Relaxed structures from a DFT study of these cases:
- Co on Si's site in Ni2Si (Pnma)
- Co on Ni's site in Ni2Si (Pnma)

They can include metastable forms and reference structures, such as a clean host or a free molecule. Learned potentials proposed many of the starting structures, and made any amorphous part.

A periodic cell (CoNi128Si63, net moment 2.5 μB), relaxed in r2SCAN:
192
Lattice="0 0 -14.0234 -9.8574 -7.398 -7.0117 -9.8574 7.398 7.0117" pbc="T T T"
Ni -10.694 -6.472 -17.955
Ni -9.018 -4.619 -17.113
Si -11.29 -4.623 -16.732
Si -6.344 -4.617 -16.73
Ni -12.533 -2.774 -16.079
Ni -7.599 -2.774 -16.095
Ni -10.062 -6.451 -15.484
Ni -15.001 -2.774 -15.466
Ni -10.067 -2.774 -15.47
Ni -5.144 -2.774 -15.465
Si -8.815 -4.617 -14.832
Si -13.759 -0.926 -14.827
Si -8.815 -0.932 -14.832
Si -3.902 -0.921 -14.822
Ni -11.486 -4.619 -14.447
Ni -6.545 -4.625 -14.444
Ni -16.408 -0.925 -14.441
Ni -11.486 -0.93 -14.447
Ni -6.545 -0.924 -14.444
Ni -1.627 -0.919 -14.443
Ni -13.168 -2.774 -13.602
Ni -8.228 -2.774 -13.607
Si -10.899 -6.463 -13.227
Si -15.82 -2.774 -13.217
Si -10.894 -2.774 -13.223
Si -5.957 -2.774 -13.218
Ni -9.645 -4.62 -12.585
Ni -14.576 -0.925 -12.575
Ni -9.645 -0.928 -12.585
Ni -4.723 -0.918 -12.574
Ni -12.111 -4.619 -11.962
Ni -7.181 -4.624 -11.963
Ni -17.041 -0.926 -11.962
Ni -12.111 -0.93 -11.962
Ni -7.181 -0.925 -11.963
Ni -2.261 -0.92 -11.967
Si -13.361 -2.774 -11.319
Si -8.423 -2.774 -11.322
Si -18.278 0.929 -11.319
Si -13.357 0.917 -11.315
Si -8.417 0.933 -11.319
Si -3.504 0.924 -11.323
Ni -10.697 -6.457 -10.931
Ni -15.632 -2.774 -10.932
Ni -10.694 -2.774 -10.939
Ni -5.773 -2.774 -10.935
Ni -15.627 0.926 -10.936
Ni -10.697 0.909 -10.931
Ni -5.775 0.929 -10.936
Ni -9.009 -4.625 -10.101
Ni -13.956 -0.93 -10.095
Ni -9.009 -0.923 -10.101
Ni -4.093 -0.922 -10.095
Ni -13.929 2.777 -10.097
Ni -9.04 2.776 -10.076
Ni -4.08 2.773 -10.1
Si -11.283 -4.618 -9.713
Si -6.364 -4.627 -9.715
Si -16.229 -0.924 -9.71
Si -11.283 -0.93 -9.713
Si -6.364 -0.922 -9.715
Si -1.429 -0.926 -9.735
Si -11.315 2.764 -9.717
Si -6.352 2.781 -9.71
Ni -12.536 -2.774 -9.074
Ni -7.603 -2.774 -9.072
Ni -17.458 0.939 -9.073
Ni -12.536 0.914 -9.069
Ni -7.603 0.93 -9.071
Ni -2.677 0.93 -9.08
Ni -7.61 4.624 -9.096
Ni -12.541 4.624 -9.036
Ni -10.066 -6.469 -8.453
Ni -10.065 -2.774 -8.457
Ni -5.137 -2.774 -8.462
Ni -15.002 0.914 -8.451
Ni -10.066 0.921 -8.453
Ni -5.139 0.92 -8.457
Ni -10.07 4.624 -8.452
Ni -15.009 -2.774 -8.444
Si -8.817 -4.622 -7.816
Si -13.752 -0.928 -7.814
Si -8.817 -0.926 -7.816
Si -3.891 -0.934 -7.805
Si -13.759 2.771 -7.81
Si -8.825 2.776 -7.806
Si -3.902 2.775 -7.816
Si -8.825 6.472 -7.806
Ni -1.633 -0.879 -7.472
Ni -11.48 -4.621 -7.433
Ni -6.545 -4.621 -7.429
Ni -16.452 -0.924 -7.432
Ni -11.48 -0.927 -7.433
Ni -6.545 -0.927 -7.429
Ni -11.484 2.769 -7.431
Ni -6.551 2.774 -7.429
Ni -13.165 -2.774 -6.59
Ni -8.218 -2.774 -6.592
Ni -18.083 0.938 -6.603
Ni -13.166 0.921 -6.592
Ni -8.23 0.923 -6.59
Ni -3.314 0.931 -6.594
Ni -13.175 4.624 -6.583
Ni -8.233 4.624 -6.587
Si -10.89 -6.472 -6.212
Si -15.833 -2.774 -6.208
Si -10.891 -2.774 -6.212
Si -5.937 -2.774 -6.211
Si -15.825 0.916 -6.208
Si -10.89 0.923 -6.212
Si -5.958 0.923 -6.209
Si -10.895 4.624 -6.226
Ni -9.642 -4.62 -5.572
Ni -14.579 -0.927 -5.57
Ni -9.642 -0.928 -5.572
Ni -4.711 -0.921 -5.56
Ni -14.581 2.768 -5.562
Ni -9.648 2.774 -5.566
Ni -4.719 2.775 -5.564
Ni -9.648 6.474 -5.566
Ni -12.11 -4.63 -4.957
Ni -12.11 -0.918 -4.957
Ni -2.248 -0.88 -4.969
Ni -12.119 2.769 -4.955
Ni -7.183 2.775 -4.95
Ni -7.175 -4.615 -4.945
Ni -17.035 -0.959 -4.925
Ni -7.175 -0.933 -4.945
Si -13.333 -2.774 -4.306
Si -8.432 -2.774 -4.315
Si -18.274 0.916 -4.308
Si -13.361 0.926 -4.311
Si -8.42 0.92 -4.307
Si -3.5 0.932 -4.303
Si -13.356 4.624 -4.302
Si -8.426 4.624 -4.293
Ni -10.703 4.624 -3.96
Ni -15.588 -2.774 -3.926
Ni -10.706 -2.774 -3.928
Ni -5.72 -2.774 -3.932
Ni -15.633 0.92 -3.924
Ni -10.694 0.924 -3.932
Ni -5.77 0.924 -3.924
Ni -13.937 -0.923 -3.088
Ni -9.018 -0.929 -3.09
Ni -4.072 -0.927 -3.085
Ni -13.951 2.771 -3.083
Ni -9.001 2.764 -3.077
Ni -4.099 2.779 -3.083
Ni -9.001 6.484 -3.077
Si -16.209 -0.932 -2.699
Si -11.29 -0.926 -2.709
Si -6.344 -0.931 -2.706
Si -1.457 -0.914 -2.706
Si -11.287 2.776 -2.724
Si -6.372 2.773 -2.699
Ni -17.46 0.919 -2.06
Ni -12.534 0.92 -2.068
Ni -7.6 0.911 -2.061
Ni -2.679 0.936 -2.057
Ni -12.538 4.624 -2.059
Ni -7.608 4.624 -2.047
Ni -10.071 4.624 -1.562
Ni -10.062 0.903 -1.46
Ni -14.996 0.929 -1.445
Ni -5.145 0.935 -1.44
Si -13.748 2.783 -0.794
Si -8.905 2.791 -0.758
Si -3.895 2.778 -0.802
Si -8.905 6.456 -0.758
Ni -11.49 2.728 -0.46
Ni -6.594 2.773 -0.42
Ni -18.087 0.927 0.422
Ni -13.171 0.919 0.418
Ni -8.226 0.912 0.409
Ni -3.309 0.928 0.42
Ni -13.147 4.624 0.426
Ni -8.231 4.624 0.433
Co -10.721 4.624 0.726
Si -15.815 0.927 0.803
Si -10.899 0.915 0.796
Si -5.968 0.934 0.804
Ni -4.722 2.776 1.442
Ni -9.622 2.682 1.507
Ni -14.569 2.771 1.452
Ni -9.622 6.566 1.507
Ni -12.105 2.729 2.042
Ni -7.177 2.809 2.087
Si -13.272 4.624 2.695
Si -8.542 4.624 2.681
Ni -10.784 4.624 3.118
Ni -9.04 6.472 3.947

A periodic cell (CoNi127Si64), relaxed in r2SCAN:
192
Lattice="0 0 -14.0234 -9.8574 -7.398 -7.0117 -9.8574 7.398 7.0117" pbc="T T T"
Ni -10.7 -6.474 -17.947
Ni -9.015 -4.624 -17.11
Si -11.289 -4.624 -16.726
Si -6.366 -4.624 -16.73
Ni -12.534 -2.774 -16.083
Ni -7.604 -2.774 -16.082
Ni -10.068 -6.474 -15.467
Ni -14.999 -2.774 -15.469
Ni -10.068 -2.774 -15.468
Ni -5.141 -2.774 -15.473
Si -8.825 -4.624 -14.825
Si -13.752 -0.925 -14.825
Si -8.825 -0.925 -14.825
Si -3.906 -0.925 -14.824
Ni -11.479 -4.624 -14.442
Ni -6.549 -4.623 -14.444
Ni -16.416 -0.925 -14.444
Ni -11.479 -0.924 -14.442
Ni -6.549 -0.925 -14.444
Ni -1.639 -0.916 -14.439
Ni -13.165 -2.774 -13.603
Ni -8.237 -2.774 -13.603
Si -10.892 -6.475 -13.218
Si -15.816 -2.774 -13.221
Si -10.891 -2.774 -13.22
Si -5.964 -2.774 -13.221
Ni -9.648 -4.625 -12.577
Ni -14.576 -0.923 -12.578
Ni -9.648 -0.924 -12.577
Ni -4.719 -0.925 -12.576
Ni -12.111 -4.627 -11.962
Ni -7.184 -4.626 -11.962
Ni -17.039 -0.926 -11.961
Ni -12.111 -0.922 -11.962
Ni -7.184 -0.922 -11.962
Ni -2.256 -0.927 -11.961
Si -13.35 -2.774 -11.319
Si -8.427 -2.774 -11.319
Si -18.284 0.924 -11.321
Si -13.356 0.927 -11.32
Si -8.428 0.927 -11.32
Si -3.496 0.924 -11.32
Ni -10.699 -6.481 -10.933
Ni -15.622 -2.774 -10.936
Ni -10.701 -2.774 -10.936
Ni -5.774 -2.774 -10.937
Ni -15.63 0.924 -10.938
Ni -10.699 0.932 -10.933
Ni -5.769 0.925 -10.937
Ni -9.016 -4.626 -10.097
Ni -13.941 -0.923 -10.098
Ni -9.016 -0.923 -10.097
Ni -4.089 -0.924 -10.096
Ni -13.952 2.775 -10.097
Ni -9.004 2.779 -10.1
Ni -4.085 2.774 -10.098
Si -11.29 -4.627 -9.717
Si -6.362 -4.625 -9.716
Si -16.214 -0.926 -9.715
Si -11.29 -0.922 -9.717
Si -6.362 -0.924 -9.716
Si -1.43 -0.928 -9.716
Si -11.266 2.79 -9.699
Si -6.359 2.775 -9.716
Ni -12.53 -2.774 -9.071
Ni -7.604 -2.774 -9.072
Ni -17.46 0.923 -9.072
Ni -12.531 0.934 -9.077
Ni -7.603 0.926 -9.07
Ni -2.675 0.923 -9.072
Ni -12.537 4.624 -9.064
Ni -7.603 4.624 -9.071
Ni -10.067 -6.475 -8.457
Ni -14.994 -2.774 -8.456
Ni -10.067 -2.774 -8.457
Ni -5.14 -2.774 -8.458
Ni -14.996 0.922 -8.459
Ni -10.067 0.926 -8.457
Ni -5.14 0.927 -8.456
Co -10.07 4.624 -8.449
Si -8.825 -4.625 -7.812
Si -13.75 -0.924 -7.815
Si -8.825 -0.923 -7.812
Si -3.897 -0.924 -7.813
Si -13.764 2.775 -7.813
Si -8.841 2.794 -7.817
Si -3.895 2.774 -7.814
Si -8.841 6.453 -7.817
Ni -11.478 -4.625 -7.432
Ni -6.553 -4.626 -7.433
Ni -16.407 -0.925 -7.431
Ni -11.478 -0.924 -7.432
Ni -6.553 -0.923 -7.433
Ni -1.625 -0.926 -7.431
Ni -11.496 2.766 -7.427
Ni -6.558 2.775 -7.433
Ni -13.164 -2.774 -6.592
Ni -8.236 -2.774 -6.592
Ni -18.091 0.927 -6.593
Ni -13.161 0.927 -6.593
Ni -8.244 0.936 -6.597
Ni -3.307 0.924 -6.592
Ni -13.165 4.624 -6.588
Ni -8.228 4.624 -6.579
Si -10.888 -6.472 -6.207
Si -15.816 -2.774 -6.21
Si -10.89 -2.774 -6.21
Si -5.962 -2.774 -6.212
Si -15.82 0.925 -6.209
Si -10.888 0.924 -6.207
Si -5.968 0.927 -6.21
Si -10.879 4.624 -6.239
Ni -9.646 -4.624 -5.566
Ni -14.573 -0.921 -5.569
Ni -9.646 -0.925 -5.566
Ni -4.721 -0.924 -5.567
Ni -14.577 2.775 -5.564
Ni -9.649 2.774 -5.556
Ni -4.718 2.773 -5.566
Ni -9.649 6.474 -5.556
Ni -12.11 -4.624 -4.951
Ni -7.185 -4.626 -4.955
Ni -17.038 -0.926 -4.952
Ni -12.11 -0.924 -4.951
Ni -7.185 -0.923 -4.955
Ni -2.256 -0.924 -4.946
Ni -12.113 2.777 -4.949
Ni -7.182 2.775 -4.949
Si -13.351 -2.774 -4.308
Si -8.426 -2.774 -4.308
Si -18.285 0.922 -4.309
Si -13.353 0.925 -4.308
Si -8.426 0.926 -4.309
Si -3.499 0.922 -4.308
Si -13.358 4.624 -4.306
Si -8.425 4.624 -4.301
Ni -15.622 -2.774 -3.927
Ni -10.7 -2.774 -3.925
Ni -5.774 -2.774 -3.928
Ni -15.626 0.924 -3.925
Ni -10.7 0.926 -3.923
Ni -5.773 0.925 -3.927
Ni -10.698 4.624 -3.938
Ni -13.943 -0.924 -3.086
Ni -9.015 -0.924 -3.087
Ni -4.095 -0.925 -3.086
Ni -13.946 2.774 -3.084
Ni -9.015 2.774 -3.083
Ni -4.083 2.773 -3.086
Ni -9.015 6.474 -3.083
Si -16.216 -0.926 -2.704
Si -11.289 -0.924 -2.702
Si -6.366 -0.924 -2.706
Si -1.409 -0.94 -2.688
Si -11.287 2.777 -2.704
Si -6.357 2.775 -2.703
Ni -17.461 0.924 -2.058
Ni -12.532 0.926 -2.06
Ni -7.603 0.926 -2.06
Ni -2.673 0.916 -2.065
Ni -12.532 4.624 -2.063
Ni -7.601 4.624 -2.06
Ni -14.998 0.922 -1.444
Ni -10.068 0.925 -1.444
Ni -5.139 0.927 -1.447
Ni -10.068 4.624 -1.447
Si -13.754 2.774 -0.801
Si -8.824 2.775 -0.8
Si -3.893 2.773 -0.803
Si -8.824 6.473 -0.8
Ni -11.482 2.775 -0.419
Ni -6.55 2.774 -0.419
Ni -18.102 0.913 0.415
Ni -13.164 0.925 0.42
Ni -8.233 0.923 0.419
Ni -3.303 0.922 0.418
Ni -13.167 4.624 0.42
Ni -8.233 4.624 0.42
Si -15.825 0.923 0.801
Si -10.892 0.926 0.805
Si -5.963 0.924 0.803
Si -10.893 4.624 0.805
Ni -14.578 2.773 1.445
Ni -9.646 2.774 1.441
Ni -4.715 2.77 1.443
Ni -9.646 6.473 1.441
Ni -12.113 2.774 2.066
Ni -7.181 2.776 2.06
Si -13.355 4.624 2.707
Si -8.428 4.624 2.704
Ni -10.704 4.624 3.084
Ni -9.004 6.468 3.923

A periodic cell (CoNi127Si64), relaxed in r2SCAN:
192
Lattice="0 0 -14.0234 -9.8574 -7.398 -7.0117 -9.8574 7.398 7.0117" pbc="T T T"
Ni -10.699 -6.474 -17.951
Ni -9.016 -4.623 -17.109
Si -11.29 -4.625 -16.729
Si -6.352 -4.618 -16.728
Ni -12.531 -2.774 -16.081
Ni -7.6 -2.774 -16.089
Ni -10.068 -6.475 -15.472
Ni -14.994 -2.774 -15.467
Ni -10.066 -2.774 -15.471
Ni -5.141 -2.774 -15.464
Si -8.825 -4.624 -14.826
Si -13.752 -0.923 -14.825
Si -8.825 -0.924 -14.826
Si -3.896 -0.924 -14.823
Ni -11.478 -4.623 -14.444
Ni -6.552 -4.626 -14.443
Ni -16.406 -0.925 -14.442
Ni -11.478 -0.926 -14.444
Ni -6.552 -0.923 -14.443
Ni -1.621 -0.922 -14.449
Ni -13.164 -2.774 -13.603
Ni -8.234 -2.774 -13.606
Si -10.888 -6.471 -13.227
Si -15.815 -2.774 -13.22
Si -10.89 -2.774 -13.222
Si -5.962 -2.774 -13.22
Ni -9.647 -4.623 -12.579
Ni -14.574 -0.923 -12.577
Ni -9.647 -0.925 -12.579
Ni -4.722 -0.921 -12.575
Ni -12.11 -4.623 -11.962
Ni -7.184 -4.625 -11.964
Ni -17.04 -0.924 -11.962
Ni -12.11 -0.925 -11.962
Ni -7.184 -0.923 -11.964
Ni -2.256 -0.925 -11.963
Si -13.354 -2.774 -11.319
Si -8.425 -2.774 -11.32
Si -18.282 0.927 -11.319
Si -13.358 0.922 -11.319
Si -8.421 0.929 -11.319
Si -3.499 0.924 -11.32
Ni -10.696 -6.473 -10.939
Ni -15.627 -2.774 -10.936
Ni -10.698 -2.774 -10.937
Ni -5.775 -2.774 -10.937
Ni -15.629 0.927 -10.936
Ni -10.696 0.924 -10.939
Ni -5.774 0.929 -10.937
Ni -9.013 -4.626 -10.099
Ni -13.943 -0.924 -10.096
Ni -9.013 -0.923 -10.099
Ni -4.09 -0.924 -10.097
Ni -13.938 2.776 -10.099
Ni -9.022 2.774 -10.091
Ni -4.084 2.775 -10.098
Si -11.288 -4.625 -9.716
Si -6.364 -4.626 -9.716
Si -16.217 -0.924 -9.714
Si -11.288 -0.923 -9.716
Si -6.364 -0.923 -9.716
Si -1.43 -0.925 -9.717
Si -11.294 2.79 -9.733
Si -6.357 2.778 -9.715
Ni -12.53 -2.774 -9.072
Ni -7.605 -2.774 -9.072
Ni -17.459 0.928 -9.072
Ni -12.528 0.933 -9.076
Ni -7.605 0.932 -9.073
Ni -2.675 0.924 -9.075
Ni -7.602 4.624 -9.08
Ni -12.534 4.624 -9.038
Ni -10.068 -6.472 -8.458
Ni -14.996 -2.774 -8.456
Ni -10.067 -2.774 -8.458
Ni -5.142 -2.774 -8.459
Ni -14.995 0.924 -8.455
Ni -10.068 0.924 -8.458
Ni -5.139 0.924 -8.457
Ni -10.056 4.624 -8.447
Si -8.826 -4.624 -7.814
Si -13.751 -0.924 -7.814
Si -8.826 -0.924 -7.814
Si -3.895 -0.925 -7.814
Si -13.753 2.774 -7.811
Si -8.822 2.773 -7.81
Si -3.894 2.772 -7.813
Si -8.822 6.475 -7.81
Ni -11.479 -4.625 -7.433
Ni -6.553 -4.625 -7.432
Ni -16.409 -0.925 -7.43
Ni -11.479 -0.923 -7.433
Ni -6.553 -0.924 -7.432
Ni -1.62 -0.931 -7.434
Ni -11.479 2.772 -7.437
Ni -6.549 2.775 -7.43
Ni -13.162 -2.774 -6.592
Ni -8.235 -2.774 -6.592
Ni -18.093 0.923 -6.592
Ni -13.164 0.924 -6.592
Ni -8.233 0.924 -6.59
Ni -3.304 0.923 -6.592
Ni -13.172 4.624 -6.584
Ni -8.228 4.624 -6.591
Si -10.891 -6.475 -6.211
Si -15.818 -2.774 -6.209
Si -10.888 -2.774 -6.211
Si -5.961 -2.774 -6.209
Si -15.822 0.923 -6.208
Si -10.891 0.926 -6.211
Si -5.961 0.924 -6.209
Si -10.897 4.624 -6.212
Ni -9.646 -4.625 -5.566
Ni -14.575 -0.924 -5.566
Ni -9.646 -0.923 -5.566
Ni -4.719 -0.924 -5.566
Ni -14.579 2.771 -5.564
Ni -9.648 2.776 -5.568
Ni -4.717 2.772 -5.565
Ni -9.648 6.472 -5.568
Ni -12.111 -4.626 -4.954
Ni -12.111 -0.923 -4.954
Ni -2.255 -0.906 -4.974
Ni -12.113 2.775 -4.951
Ni -7.182 2.774 -4.951
Ni -7.18 -4.615 -4.946
Ni -17.043 -0.942 -4.945
Ni -7.18 -0.933 -4.946
Si -13.348 -2.774 -4.308
Si -8.432 -2.774 -4.309
Si -18.279 0.921 -4.308
Si -13.356 0.925 -4.308
Si -8.424 0.923 -4.307
Si -3.501 0.927 -4.308
Si -13.358 4.624 -4.304
Si -8.427 4.624 -4.309
Ni -15.615 -2.774 -3.926
Ni -10.704 -2.774 -3.926
Ni -5.734 -2.774 -3.929
Ni -15.631 0.921 -3.925
Ni -10.699 0.925 -3.928
Ni -5.772 0.922 -3.924
Ni -10.698 4.624 -3.926
Ni -13.942 -0.926 -3.086
Ni -9.016 -0.926 -3.086
Ni -4.081 -0.927 -3.087
Ni -13.948 2.774 -3.085
Ni -9.013 2.774 -3.087
Ni -4.086 2.774 -3.085
Ni -9.013 6.474 -3.087
Si -16.214 -0.929 -2.703
Si -11.29 -0.923 -2.705
Si -6.352 -0.93 -2.704
Si -1.437 -0.941 -2.721
Si -11.287 2.775 -2.705
Si -6.36 2.773 -2.703
Ni -17.462 0.917 -2.061
Ni -12.532 0.925 -2.063
Ni -7.602 0.922 -2.061
Ni -2.671 0.916 -2.064
Ni -12.534 4.624 -2.063
Ni -7.603 4.624 -2.061
Ni -14.996 0.926 -1.445
Ni -10.068 0.927 -1.448
Ni -5.138 0.926 -1.444
Ni -10.067 4.624 -1.438
Si -13.752 2.775 -0.802
Si -8.825 2.776 -0.802
Si -3.894 2.774 -0.802
Si -8.825 6.472 -0.802
Ni -11.478 2.781 -0.423
Ni -6.552 2.775 -0.418
Ni -18.09 0.926 0.422
Ni -13.161 0.927 0.42
Ni -8.236 0.927 0.419
Ni -3.307 0.926 0.42
Ni -13.175 4.624 0.419
Ni -8.23 4.624 0.421
Si -15.818 0.926 0.803
Si -10.888 0.923 0.796
Si -5.964 0.927 0.803
Si -10.904 4.624 0.831
Ni -14.576 2.774 1.446
Ni -9.644 2.766 1.446
Ni -4.718 2.773 1.446
Ni -9.644 6.482 1.446
Ni -12.113 2.756 2.038
Ni -7.185 2.791 2.066
Si -13.293 4.624 2.719
Si -8.485 4.624 2.7
Co -10.728 4.624 3.088
Ni -9.022 6.474 3.932
